Relaxed structures: amorphous Ca0.6Si0.4O1.02N0.25 on 4H-SiC

The learned potential PET-MAD made the insulator by melting and quenching. DFT then relaxed each cell, the stacks only partly.

A periodic stack with two interfaces, and hydrogen caps where the channel is cut (C120Ca29H24N14O58Si139), relaxed in r2SCAN:
384
Lattice="9.2284 5.328 0 -9.2284 5.328 0 0 0 47.0648" pbc="T T T"
Si -1.531 2.663 0.003
Si 1.45 2.666 0.016
Si -3.107 5.308 -0.003
Si -0.028 5.396 0.021
Si -0.015 10.632 0.023
Si -6.212 5.285 0.063
Si -1.586 8.002 0.107
C 3.058 7.096 0.499
C -0.038 1.752 0.634
C 3.015 1.76 0.605
C -4.642 4.437 0.633
C 4.598 4.435 0.59
C 7.671 4.446 0.635
C -1.553 4.455 0.619
C 1.492 4.455 0.635
C -3.154 7.097 0.571
C 6.154 7.084 0.598
C -0.034 7.125 0.707
C 1.505 9.746 0.688
Si -0.009 1.771 2.522
Si 3.066 1.775 2.51
Si -4.617 4.439 2.52
Si -1.539 4.443 2.512
Si 1.53 4.445 2.513
Si 4.615 4.44 2.487
Si 7.688 4.446 2.514
Si -3.097 7.101 2.506
Si 0 7.109 2.55
Si 3.074 7.1 2.475
Si 6.155 7.094 2.492
Si 1.529 9.76 2.542
C -1.538 0.888 3.142
C 1.538 0.888 3.142
C -6.152 3.552 3.142
C -3.076 3.552 3.142
C 0 3.552 3.142
C 3.076 3.552 3.142
C 6.152 3.552 3.142
C -4.614 6.216 3.142
C -1.538 6.216 3.142
C 1.538 6.216 3.142
C 4.614 6.216 3.142
C 0 8.88 3.142
Si -1.538 0.888 5.036
Si 1.538 0.888 5.036
Si -6.152 3.552 5.036
Si -3.076 3.552 5.036
Si 0 3.552 5.036
Si 3.076 3.552 5.036
Si 6.152 3.552 5.036
Si -4.614 6.216 5.036
Si -1.538 6.216 5.036
Si 1.538 6.216 5.036
Si 4.614 6.216 5.036
Si 0 8.88 5.036
C -3.076 1.776 5.666
C 0 1.776 5.666
C 3.076 1.776 5.666
C -7.69 4.44 5.666
C -4.614 4.44 5.666
C -1.538 4.44 5.666
C 1.538 4.44 5.666
C 4.614 4.44 5.666
C 7.69 4.44 5.666
C -3.076 7.104 5.666
C 0 7.104 5.666
C 3.076 7.104 5.666
Si -3.076 1.776 7.554
Si 0 1.776 7.554
Si 3.076 1.776 7.554
Si -7.69 4.44 7.554
Si -4.614 4.44 7.554
Si -1.538 4.44 7.554
Si 1.538 4.44 7.554
Si 4.614 4.44 7.554
Si 7.69 4.44 7.554
Si -3.076 7.104 7.554
Si 0 7.104 7.554
Si 3.076 7.104 7.554
C 0 0 8.178
C -4.614 2.664 8.178
C -1.538 2.664 8.178
C 1.538 2.664 8.178
C 4.614 2.664 8.178
C -6.152 5.328 8.178
C -3.076 5.328 8.178
C 0 5.328 8.178
C 3.076 5.328 8.178
C 6.152 5.328 8.178
C -1.538 7.992 8.178
C 1.538 7.992 8.178
Si 0 0 10.071
Si -4.614 2.664 10.071
Si -1.538 2.664 10.071
Si 1.538 2.664 10.071
Si 4.614 2.664 10.071
Si -6.152 5.328 10.071
Si -3.076 5.328 10.071
Si 0 5.328 10.071
Si 3.076 5.328 10.071
Si 6.152 5.328 10.071
Si -1.538 7.992 10.071
Si 1.538 7.992 10.071
C -3.076 1.776 10.702
C 0 1.776 10.702
C 3.076 1.776 10.702
C -7.69 4.44 10.702
C -4.614 4.44 10.702
C -1.538 4.44 10.702
C 1.538 4.44 10.702
C 4.614 4.44 10.702
C 7.69 4.44 10.702
C -3.076 7.104 10.702
C 0 7.104 10.702
C 3.076 7.104 10.702
H -3.076 1.776 11.772
H 0 1.776 11.772
H 3.076 1.776 11.772
H -7.69 4.44 11.772
H -4.614 4.44 11.772
H -1.538 4.44 11.772
H 1.538 4.44 11.772
H 4.614 4.44 11.772
H 7.69 4.44 11.772
H -3.076 7.104 11.772
H 0 7.104 11.772
H 3.076 7.104 11.772
H -3.076 1.776 15.632
H 0 1.776 15.632
H 3.076 1.776 15.632
H -7.69 4.44 15.632
H -4.614 4.44 15.632
H -1.538 4.44 15.632
H 1.538 4.44 15.632
H 4.614 4.44 15.632
H 7.69 4.44 15.632
H -3.076 7.104 15.632
H 0 7.104 15.632
H 3.076 7.104 15.632
C -3.076 1.776 16.702
C 0 1.776 16.702
C 3.076 1.776 16.702
C -7.69 4.44 16.702
C -4.614 4.44 16.702
C -1.538 4.44 16.702
C 1.538 4.44 16.702
C 4.614 4.44 16.702
C 7.69 4.44 16.702
C -3.076 7.104 16.702
C 0 7.104 16.702
C 3.076 7.104 16.702
Si 0 0 17.333
Si -4.614 2.664 17.333
Si -1.538 2.664 17.333
Si 1.538 2.664 17.333
Si 4.614 2.664 17.333
Si -6.152 5.328 17.333
Si -3.076 5.328 17.333
Si 0 5.328 17.333
Si 3.076 5.328 17.333
Si 6.152 5.328 17.333
Si -1.538 7.992 17.333
Si 1.538 7.992 17.333
C 0 0 19.227
C -4.614 2.664 19.227
C -1.538 2.664 19.227
C 1.538 2.664 19.227
C 4.614 2.664 19.227
C -6.152 5.328 19.227
C -3.076 5.328 19.227
C 0 5.328 19.227
C 3.076 5.328 19.227
C 6.152 5.328 19.227
C -1.538 7.992 19.227
C 1.538 7.992 19.227
Si -3.076 1.776 19.85
Si 0 1.776 19.85
Si 3.076 1.776 19.85
Si -7.69 4.44 19.85
Si -4.614 4.44 19.85
Si -1.538 4.44 19.85
Si 1.538 4.44 19.85
Si 4.614 4.44 19.85
Si 7.69 4.44 19.85
Si -3.076 7.104 19.85
Si 0 7.104 19.85
Si 3.076 7.104 19.85
C -3.076 1.776 21.738
C 0 1.776 21.738
C 3.076 1.776 21.738
C -7.69 4.44 21.738
C -4.614 4.44 21.738
C -1.538 4.44 21.738
C 1.538 4.44 21.738
C 4.614 4.44 21.738
C 7.69 4.44 21.738
C -3.076 7.104 21.738
C 0 7.104 21.738
C 3.076 7.104 21.738
Si -1.538 0.888 22.369
Si 1.538 0.888 22.369
Si -6.152 3.552 22.369
Si -3.076 3.552 22.369
Si 0 3.552 22.369
Si 3.076 3.552 22.369
Si 6.152 3.552 22.369
Si -4.614 6.216 22.369
Si -1.538 6.216 22.369
Si 1.538 6.216 22.369
Si 4.614 6.216 22.369
Si 0 8.88 22.369
C -1.538 0.888 24.262
C 1.538 0.888 24.262
C -6.152 3.552 24.262
C -3.076 3.552 24.262
C 0 3.552 24.262
C 3.076 3.552 24.262
C 6.152 3.552 24.262
C -4.614 6.216 24.262
C -1.538 6.216 24.262
C 1.538 6.216 24.262
C 4.614 6.216 24.262
C 0 8.88 24.262
Si -0.011 1.77 24.829
Si 1.542 4.459 24.846
Si -4.61 4.44 24.91
Si -1.539 4.45 24.899
Si 4.634 4.437 24.91
Si -6.136 7.104 24.856
Si -3.069 7.104 24.933
Si 0.002 7.097 24.938
Si 3.08 7.105 24.906
Si 6.15 7.099 24.86
Si -1.523 9.763 24.934
Si 1.542 9.752 24.923
C -3.053 1.764 26.71
C 0.005 1.788 26.735
C 3.109 1.796 26.805
C -7.65 4.425 26.808
C -1.51 4.44 26.776
C 4.672 4.427 26.785
C -4.584 4.451 26.805
C 1.575 4.473 26.754
C -3.052 7.091 26.826
C 0.032 7.068 26.84
C 3.102 7.096 26.79
C -1.469 9.776 26.836
Si 1.547 2.694 26.927
Si -4.582 2.658 27.312
Si -1.543 2.675 27.296
Si -6.126 5.328 27.438
Si 3.156 5.317 27.431
Si 6.203 5.319 27.437
Si -3.026 5.314 27.513
Si 0.017 5.283 27.499
Si -9.128 5.363 27.482
Si -4.539 8.016 27.504
Si -1.497 7.973 27.473
Si 1.562 7.964 27.503
O -4.386 2.599 28.987
O -1.705 2.561 28.959
O 3.141 5.205 29.017
O -6.089 5.51 29.041
O 0.278 0.326 29.058
O 4.619 2.682 29.138
O 0.104 5.019 29.104
O -2.895 5.225 29.116
N 6.225 5.506 29.15
O 1.637 7.913 29.125
O -1.51 7.978 29.079
Si -3.05 1.779 29.545
Ca 2.453 2.244 29.779
Ca -6.059 3.737 30.252
Ca -1.136 9.771 30.262
Ca 1.686 5.916 30.5
Ca -1.412 4.118 30.583
Ca -2.855 6.97 30.564
Ca 4.661 4.602 30.714
O -2.956 2.099 31.16
O 2.69 3.72 31.312
O 3.666 7.039 31.572
O -4.453 4.172 31.827
N -2.276 8.803 31.956
Si -4.285 2.592 32.103
O -1.689 5.662 32.161
O 0.907 6.309 32.735
O -0.101 3.783 33.007
Si -0.402 5.36 33.157
Ca 3.138 2.895 33.265
O 4.929 4.692 33.342
Si -3.107 8.829 33.408
Ca 3.136 6.105 33.716
O 5.156 7.659 33.657
Ca -3.61 5.083 33.832
O -3.946 7.454 33.841
Ca -0.229 8.122 33.81
N 2.15 1.257 34.412
Ca 6.431 6.126 34.534
O -0.812 5.911 34.642
O -2.069 9.282 34.662
Ca 0.561 2.803 34.95
O 1.444 9.136 34.98
O 2.742 4.229 35.184
Si -6.984 5.267 35.46
N -5.243 4.88 35.644
O -1.164 1.762 35.976
Ca -5.086 7.324 35.956
O -2.737 3.941 36.241
O 5.568 6.81 36.523
Ca -0.506 9.947 36.496
Si 2.468 4.425 36.796
Si -2.387 2.428 36.854
Si -4.117 4.725 36.88
Ca -0.863 5.62 36.91
O 0.884 3.997 37.007
Ca 2.467 8.19 36.961
N -7.626 5.53 37.067
O -3.369 6.18 37.177
O 2.711 5.972 37.271
O -0.058 7.893 37.361
N 3.572 3.485 37.756
O -4.728 3.936 38.178
O 7.35 4.88 38.239
Ca 5.157 5.494 38.207
Ca 0.346 2.042 38.27
O -1.941 2.658 38.383
Ca -2.934 7.451 38.947
Si 0.105 7.758 39
Ca -6.654 5.038 39.08
O -0.174 6.132 39.182
O 1.71 8.079 39.343
Si 3.391 3.029 39.416
Ca 1.996 5.563 39.589
Si 7.948 4.89 39.815
N -5.18 6.889 39.844
O 1.821 3.123 39.896
O 0.196 0.388 39.954
Ca -3.437 3.198 40.077
O 4.316 4.274 40.137
N -1.005 8.503 40.051
O -2.913 5.555 40.412
N 6.732 5.699 40.704
O 4.27 6.765 40.729
Si -4.377 5.985 41.013
Si 5.129 5.398 41.144
O -5.294 4.603 41.239
Ca -0.93 6.298 41.423
Ca 2.457 8.014 41.613
Ca 1.381 1.417 41.7
N 1.435 5.952 41.771
O -4.14 6.66 42.489
Si 1.506 4.623 42.665
O 5.187 4.928 42.685
N 2.624 3.456 43.055
O -0.173 1.62 43.244
O -3.174 3.434 43.208
O -7.402 4.568 43.2
O 0.055 4.163 43.328
O -0.768 7.436 43.295
Ca 6.855 6.303 43.361
Ca -5.033 4.963 43.569
Ca -3.238 8.415 43.724
Si -0.011 2.806 44.31
Si 2.833 3.492 44.699
Si 1.43 9.764 44.746
Si -2.933 3.543 44.766
Si -0.25 7.247 44.771
O 4.214 2.7 45.346
N -1.476 2.819 45.312
O 6.265 5.187 45.339
N 1.17 8.14 45.312
O -4.285 2.809 45.427
N 1.389 2.764 45.365
O 2.985 4.995 45.398
O -3.129 5.094 45.386
O -9.035 5.28 45.441
O -6.397 5.053 45.483
O -0.053 5.749 45.468
O -1.579 7.897 45.544
Si 6.157 5.299 46.928
Si 4.515 2.672 47.032
Si 3.044 5.281 47.02
Si -4.586 2.661 47.051
Si 1.467 7.996 47.051

A periodic stack with two interfaces, and hydrogen caps where the channel is cut (C120Ca29H24N14O58Si139), relaxed in r2SCAN:
384
Lattice="9.2284 5.328 0 -9.2284 5.328 0 0 0 47.1464" pbc="T T T"
Si 1.54 2.711 0.018
Si 3.058 5.345 0.038
Si -0.013 5.33 0.088
Si 9.177 5.3 0.074
Si 6.124 5.354 0.104
Si -1.563 8.007 0.078
C -3.071 1.802 0.622
C 0.024 1.766 0.599
C 3.071 1.805 0.578
C -1.535 4.425 0.628
C -4.633 4.464 0.573
C -3.094 7.11 0.601
C -0.018 7.114 0.628
C 3.08 7.121 0.598
C 1.517 9.765 0.595
C 7.659 4.441 0.714
C 1.528 4.455 0.686
C 4.59 4.472 0.651
Si -3.077 1.786 2.508
Si 0.007 1.774 2.51
Si 3.077 1.779 2.492
Si -4.619 4.444 2.483
Si -1.541 4.434 2.514
Si 1.538 4.439 2.546
Si 4.607 4.444 2.528
Si -3.083 7.102 2.503
Si -0.003 7.106 2.524
Si 3.081 7.108 2.498
Si 1.538 9.766 2.503
Si 7.685 4.438 2.562
C -1.538 0.888 3.142
C 1.538 0.888 3.142
C -6.152 3.552 3.142
C -3.076 3.552 3.142
C 0 3.552 3.142
C 3.076 3.552 3.142
C 6.152 3.552 3.142
C -4.614 6.216 3.142
C -1.538 6.216 3.142
C 1.538 6.216 3.142
C 4.614 6.216 3.142
C 0 8.88 3.142
Si -1.538 0.888 5.036
Si 1.538 0.888 5.036
Si -6.152 3.552 5.036
Si -3.076 3.552 5.036
Si 0 3.552 5.036
Si 3.076 3.552 5.036
Si 6.152 3.552 5.036
Si -4.614 6.216 5.036
Si -1.538 6.216 5.036
Si 1.538 6.216 5.036
Si 4.614 6.216 5.036
Si 0 8.88 5.036
C -3.076 1.776 5.666
C 0 1.776 5.666
C 3.076 1.776 5.666
C -7.69 4.44 5.666
C -4.614 4.44 5.666
C -1.538 4.44 5.666
C 1.538 4.44 5.666
C 4.614 4.44 5.666
C 7.69 4.44 5.666
C -3.076 7.104 5.666
C 0 7.104 5.666
C 3.076 7.104 5.666
Si -3.076 1.776 7.554
Si 0 1.776 7.554
Si 3.076 1.776 7.554
Si -7.69 4.44 7.554
Si -4.614 4.44 7.554
Si -1.538 4.44 7.554
Si 1.538 4.44 7.554
Si 4.614 4.44 7.554
Si 7.69 4.44 7.554
Si -3.076 7.104 7.554
Si 0 7.104 7.554
Si 3.076 7.104 7.554
C 0 0 8.178
C -4.614 2.664 8.178
C -1.538 2.664 8.178
C 1.538 2.664 8.178
C 4.614 2.664 8.178
C -6.152 5.328 8.178
C -3.076 5.328 8.178
C 0 5.328 8.178
C 3.076 5.328 8.178
C 6.152 5.328 8.178
C -1.538 7.992 8.178
C 1.538 7.992 8.178
Si 0 0 10.071
Si -4.614 2.664 10.071
Si -1.538 2.664 10.071
Si 1.538 2.664 10.071
Si 4.614 2.664 10.071
Si -6.152 5.328 10.071
Si -3.076 5.328 10.071
Si 0 5.328 10.071
Si 3.076 5.328 10.071
Si 6.152 5.328 10.071
Si -1.538 7.992 10.071
Si 1.538 7.992 10.071
C -3.076 1.776 10.702
C 0 1.776 10.702
C 3.076 1.776 10.702
C -7.69 4.44 10.702
C -4.614 4.44 10.702
C -1.538 4.44 10.702
C 1.538 4.44 10.702
C 4.614 4.44 10.702
C 7.69 4.44 10.702
C -3.076 7.104 10.702
C 0 7.104 10.702
C 3.076 7.104 10.702
H -3.076 1.776 11.772
H 0 1.776 11.772
H 3.076 1.776 11.772
H -7.69 4.44 11.772
H -4.614 4.44 11.772
H -1.538 4.44 11.772
H 1.538 4.44 11.772
H 4.614 4.44 11.772
H 7.69 4.44 11.772
H -3.076 7.104 11.772
H 0 7.104 11.772
H 3.076 7.104 11.772
H -3.076 1.776 15.632
H 0 1.776 15.632
H 3.076 1.776 15.632
H -7.69 4.44 15.632
H -4.614 4.44 15.632
H -1.538 4.44 15.632
H 1.538 4.44 15.632
H 4.614 4.44 15.632
H 7.69 4.44 15.632
H -3.076 7.104 15.632
H 0 7.104 15.632
H 3.076 7.104 15.632
C -3.076 1.776 16.702
C 0 1.776 16.702
C 3.076 1.776 16.702
C -7.69 4.44 16.702
C -4.614 4.44 16.702
C -1.538 4.44 16.702
C 1.538 4.44 16.702
C 4.614 4.44 16.702
C 7.69 4.44 16.702
C -3.076 7.104 16.702
C 0 7.104 16.702
C 3.076 7.104 16.702
Si 0 0 17.333
Si -4.614 2.664 17.333
Si -1.538 2.664 17.333
Si 1.538 2.664 17.333
Si 4.614 2.664 17.333
Si -6.152 5.328 17.333
Si -3.076 5.328 17.333
Si 0 5.328 17.333
Si 3.076 5.328 17.333
Si 6.152 5.328 17.333
Si -1.538 7.992 17.333
Si 1.538 7.992 17.333
C 0 0 19.227
C -4.614 2.664 19.227
C -1.538 2.664 19.227
C 1.538 2.664 19.227
C 4.614 2.664 19.227
C -6.152 5.328 19.227
C -3.076 5.328 19.227
C 0 5.328 19.227
C 3.076 5.328 19.227
C 6.152 5.328 19.227
C -1.538 7.992 19.227
C 1.538 7.992 19.227
Si -3.076 1.776 19.85
Si 0 1.776 19.85
Si 3.076 1.776 19.85
Si -7.69 4.44 19.85
Si -4.614 4.44 19.85
Si -1.538 4.44 19.85
Si 1.538 4.44 19.85
Si 4.614 4.44 19.85
Si 7.69 4.44 19.85
Si -3.076 7.104 19.85
Si 0 7.104 19.85
Si 3.076 7.104 19.85
C -3.076 1.776 21.738
C 0 1.776 21.738
C 3.076 1.776 21.738
C -7.69 4.44 21.738
C -4.614 4.44 21.738
C -1.538 4.44 21.738
C 1.538 4.44 21.738
C 4.614 4.44 21.738
C 7.69 4.44 21.738
C -3.076 7.104 21.738
C 0 7.104 21.738
C 3.076 7.104 21.738
Si -1.538 0.888 22.369
Si 1.538 0.888 22.369
Si -6.152 3.552 22.369
Si -3.076 3.552 22.369
Si 0 3.552 22.369
Si 3.076 3.552 22.369
Si 6.152 3.552 22.369
Si -4.614 6.216 22.369
Si -1.538 6.216 22.369
Si 1.538 6.216 22.369
Si 4.614 6.216 22.369
Si 0 8.88 22.369
C -1.538 0.888 24.262
C 1.538 0.888 24.262
C -6.152 3.552 24.262
C -3.076 3.552 24.262
C 0 3.552 24.262
C 3.076 3.552 24.262
C 6.152 3.552 24.262
C -4.614 6.216 24.262
C -1.538 6.216 24.262
C 1.538 6.216 24.262
C 4.614 6.216 24.262
C 0 8.88 24.262
Si -0.014 1.779 24.861
Si -4.614 4.444 24.861
Si -1.534 4.447 24.882
Si 1.548 4.443 24.881
Si 4.614 4.433 24.941
Si -6.136 7.106 24.874
Si -3.083 7.104 24.926
Si 0 7.105 24.917
Si 3.072 7.095 24.894
Si 6.154 7.094 24.872
Si -1.534 9.759 24.923
Si 1.54 9.751 24.878
C -4.599 4.429 26.748
C -6.123 7.089 26.746
C 6.154 7.093 26.747
C -0.022 1.788 26.755
C -1.526 4.444 26.795
C 1.557 4.425 26.762
C -3.101 7.09 26.827
C 0.003 7.092 26.794
C 3.072 7.085 26.764
C 1.56 9.74 26.76
C -1.512 9.757 26.831
C 4.619 4.42 26.855
Si 1.566 2.648 27.257
Si -1.571 2.663 27.349
Si -9.186 5.325 27.31
Si -6.13 5.309 27.297
Si 4.595 7.959 27.277
Si -3.075 5.331 27.376
Si 0.037 5.325 27.362
Si 3.085 5.323 27.502
Si 6.163 5.319 27.463
Si 1.542 7.963 27.494
Si -1.553 7.941 27.564
Si -4.614 7.978 27.57
O 1.578 2.4 28.899
O -4.508 2.756 28.94
O -6.21 5.371 29
O -8.893 5.51 28.978
O -1.769 2.817 29.084
O -3.111 5.047 29.081
O 0.198 5.266 29.06
O 6.2 5.418 29.062
N 2.905 5.383 29.197
N 1.582 7.838 29.189
O -4.735 7.92 29.201
N -1.667 7.86 29.204
Si -3.21 3.467 29.625
Si -7.51 6.208 29.571
Si 1.553 6.226 29.749
Ca -1.269 9.77 30.147
Ca 0.205 3.125 30.485
Ca 4.619 4.642 30.49
Ca -1.302 6.22 30.47
Ca 3.216 8.244 30.84
Ca -4.764 6.476 31.003
O -3.612 3.458 31.147
N 1.852 1.219 31.151
N 1.188 6.274 31.426
O 6.55 5.022 31.848
O -2.575 5.815 32.228
O -1.036 1.941 32.315
N -0.038 10.066 32.345
O 0.692 3.827 32.528
Si -7.853 5.685 32.538
O -6.494 4.63 32.692
Si 1.725 5.207 32.711
Si 7.778 5.617 32.745
N 3.37 4.965 32.905
Ca -2.785 3.598 33.244
O -4.388 7.271 33.276
Ca 0.259 7.896 33.308
Si 0.097 2.571 33.456
Si -2.924 6.603 33.613
Ca 5.415 4.218 33.744
N 1.23 1.425 33.872
O -4.837 2.969 33.906
O -1.902 7.82 34.033
O 1.047 5.841 34.108
Si -6.025 4.018 34.179
O 7.187 5.699 34.234
O -0.896 3.174 34.569
O -2.799 5.523 34.83
O 1.904 8.55 34.759
Ca 3.16 6.525 34.863
Ca 3.215 1.979 35.049
O -5.638 5.117 35.286
Ca -0.199 4.916 35.794
O 4.922 3.288 35.943
Ca -1.477 1.335 36.166
Ca -2.107 7.786 36.365
Ca -3.777 4.475 36.698
N 4.371 5.958 36.721
Ca -7.236 4.343 36.825
Si 5.149 4.518 36.999
O 0.318 2.982 37.11
O 6.784 4.622 37.101
O -6.647 6.782 37.347
O 0.501 6.804 37.266
O -1.758 5.546 37.494
O 0.2 0.373 37.602
N -2.834 2.548 37.683
Si 1.057 1.75 37.874
Si 4.833 7.205 37.861
N 3.632 8.488 37.888
Si -0.632 6.398 38.405
O 4.659 3.904 38.502
O -1.421 7.823 38.739
Ca -1.121 3.584 38.776
Ca 2.153 6.759 38.948
Ca 7.88 4.759 39.061
Ca 3.599 2.087 39.237
N 4.59 6.476 39.504
N 1.128 2.135 39.557
N -0.058 5.53 39.727
Si 4.741 4.862 39.903
Ca -5.012 3.422 40.107
O -4.059 5.716 40.202
O 6.126 4.327 40.629
O 0.467 10.328 40.712
O 3.542 4.23 40.846
Ca -2.095 7.276 40.781
O 2.156 8.265 40.849
Si 1.209 1.153 40.92
Ca 1.252 4.201 41.215
O -6.366 6.165 41.243
Si -4.774 5.893 41.64
Si 0.914 8.959 41.622
O -0.285 7.903 41.872
O 0.69 2.003 42.183
O -4.091 7.182 42.372
Ca 5.173 4.095 42.727
O -4.61 4.612 42.652
O 1.296 9.585 43.072
O 7.293 4.41 43.401
O 1.345 4.896 43.364
Ca -0.003 7.224 44.032
Ca 0.947 1.001 44.135
Ca -2.835 3.441 44.248
Ca 3.026 8.804 44.158
Ca -4.497 6.37 44.456
Si 7.494 4.454 44.95
Si 1.501 4.564 44.9
O -6.315 5.415 45.434
O -1.389 2.577 45.484
O -4.536 2.714 45.451
O 4.628 2.861 45.483
O 1.503 2.977 45.462
O 2.854 5.236 45.538
O -2.942 5.277 45.489
O 1.496 7.926 45.491
O -1.552 8.22 45.545
O 6.238 5.239 45.612
O 8.886 5.171 45.554
O 0.164 5.303 45.571
Si -1.509 2.644 47.086
Si -4.601 2.678 47.082
Si 4.61 2.733 47.084
Si -3.052 5.32 47.122
Si -6.195 5.355 47.088
Si 1.529 7.98 47.104
